Relaxed surfaces of Ga4SnSb2Te (I-42m)

Miller indices refer to the conventional cell with roughly a = 6.2 Å, c = 12.4 Å. A slab's termination, or an adsorbate's site, needn't be the most stable one. Unless it was free, the lattice is the bulk crystal's, which may come from another functional.

A (110) slab (12 Ga, 6 Sb, 3 Sn and 3 Te atoms), relaxed in r2SCAN with the first 8 atoms held:
24
Lattice="7.57 0 0 -2.5546 7.1259 0 0 0 25.2558" pbc="T T F"
Ga 3.79 2.661 11.497
Sb 3.785 0 11.58
Sb -1.277 3.563 11.58
Ga -1.273 6.224 11.664
Sn 0 0 13.759
Ga -0.076 2.616 13.759
Te 2.508 3.563 13.759
Ga 2.528 6.315 13.759
Sb -1.156 3.402 6.997
Sb 1.423 7.067 6.997
Ga 4.066 2.466 7.748
Ga -0.824 5.908 7.729
Ga -0.022 2.784 9.346
Ga 2.387 6.207 9.346
Te 7.553 0.012 9.387
Sn 2.464 3.594 9.437
Sb 3.761 0.027 15.926
Sb 6.259 3.576 15.926
Ga -1.283 6.231 15.869
Ga 3.713 2.715 16.162
Ga 0.464 2.586 17.612
Ga 2.738 5.816 17.612
Te -2.505 7.091 18.148
Sn 2.796 3.36 18.636

A (102) slab (20 Ga, 10 Sb, 5 Sn and 5 Te atoms), relaxed in r2SCAN:
40
Lattice="6.1617 0 0 0 17.4687 0 0 0 23.1259" pbc="T T F"
Sn 0.168 13.179 6.646
Sb 0.086 0.072 6.932
Sb 0.128 8.69 6.949
Te 6.148 4.405 7.187
Ga 5.091 11.013 7.569
Ga 4.986 15.295 7.595
Ga 4.848 2.096 7.79
Ga 4.915 6.66 7.832
Ga 1.289 13.193 9.1
Ga 1.441 0.044 9.235
Te 2.963 10.94 9.313
Sb 2.947 15.313 9.295
Ga 1.329 8.724 9.354
Sn 2.885 2.213 9.468
Ga 1.424 4.376 9.515
Sb 2.914 6.577 9.502
Sb 6.052 13.152 11.427
Ga 4.573 10.937 11.522
Ga 4.424 15.271 11.518
Te 6.032 0.041 11.563
Ga 4.424 2.279 11.608
Ga 4.573 6.612 11.603
Sn 6.068 8.775 11.563
Sb 6.052 4.398 11.699
Sb 2.914 10.972 13.624
Ga 1.424 13.174 13.611
Sn 2.885 15.337 13.658
Sb 2.947 2.237 13.831
Te 2.963 6.61 13.813
Ga 1.329 8.826 13.772
Ga 1.441 0.037 13.891
Ga 1.289 4.356 14.026
Ga 4.915 10.89 15.293
Ga 4.848 15.454 15.336
Ga 4.986 2.254 15.531
Ga 5.091 6.537 15.557
Te 6.148 13.145 15.939
Sb 0.086 0.009 16.194
Sb 0.128 8.86 16.177
Sn 0.168 4.371 16.48

A (103) slab (24 Ga, 12 Sb, 6 Sn and 6 Te atoms), relaxed in r2SCAN:
48
Lattice="6.1617 0 0 0 22.2483 0 0 0 24.5667" pbc="T T F"
Sn 5.623 21.726 7.195
Sb 0.012 4.276 7.686
Sb 3.399 15.224 7.761
Ga 4.968 1.941 8.066
Ga 2.588 12.801 8.592
Te 5.853 8.751 8.672
Ga 4.758 6.235 8.8
Te 3.225 19.778 8.751
Ga 2.017 17.198 8.884
Ga 1.319 21.799 9.18
Ga 4.316 10.961 9.448
Sb 2.901 1.69 9.702
Sb 0.111 12.763 9.756
Ga 1.381 3.874 9.943
Ga 4.854 15.025 9.975
Sn 2.741 6.062 10.417
Sn 6.158 17.22 10.587
Ga 1.297 8.257 10.848
Ga 4.629 19.323 11.008
Sb 6.148 21.444 11.464
Sb 2.88 10.278 11.572
Ga 4.507 1.268 11.829
Ga 1.302 12.352 12.095
Te 6.097 3.472 12.253
Te 3.016 14.542 12.314
Ga 4.383 5.662 12.472
Ga 1.426 16.746 12.737
Sb 5.961 7.736 12.995
Sb 3.067 18.819 13.103
Ga 1.548 20.939 13.558
Ga 4.378 9.757 13.719
Sn 3.077 0.794 13.98
Sn 5.822 11.952 14.149
Ga 1.774 2.989 14.592
Ga 4.462 14.14 14.623
Sb 3.192 5.251 14.811
Sb 5.981 16.324 14.865
Ga 1.235 7.053 15.119
Ga 4.4 18.463 15.387
Ga 5.098 0.816 15.683
Ga 1.678 11.779 15.767
Te 0.144 20.484 15.815
Te 2.772 9.263 15.895
Ga 5.669 5.213 15.975
Ga 1.887 16.073 16.501
Sb 0.318 2.79 16.806
Sb 3.093 13.738 16.881
Sn 2.543 18.536 17.372

A (112) slab (12 Ga, 6 Sb, 3 Sn and 3 Te atoms), relaxed in r2SCAN with the first 8 atoms held:
24
Lattice="7.57 0 0 0 8.714 0 0 0 22.3533" pbc="T T F"
Ga 6.288 2.095 10.748
Ga 2.584 4.357 10.703
Ga 6.288 6.619 10.748
Ga 2.488 0 10.839
Sn 0 0 11.65
Sb 3.785 2.178 11.65
Te 0 4.357 11.65
Sb 3.785 6.535 11.65
Ga 5.068 0 6.213
Ga 5.306 4.357 7.631
Ga 1.238 2.247 7.727
Ga 1.238 6.467 7.727
Te 2.639 0 7.977
Sb 6.252 1.98 7.994
Sn 2.715 4.357 7.994
Sb 6.252 6.734 7.994
Ga 0.14 0 14.3
Ga 3.703 2.124 14.396
Ga 3.703 6.59 14.396
Ga 0.281 4.357 14.551
Sn 5.152 4.357 14.609
Te 5.119 0 15.227
Sb 1.299 2.105 15.477
Sb 1.299 6.609 15.477
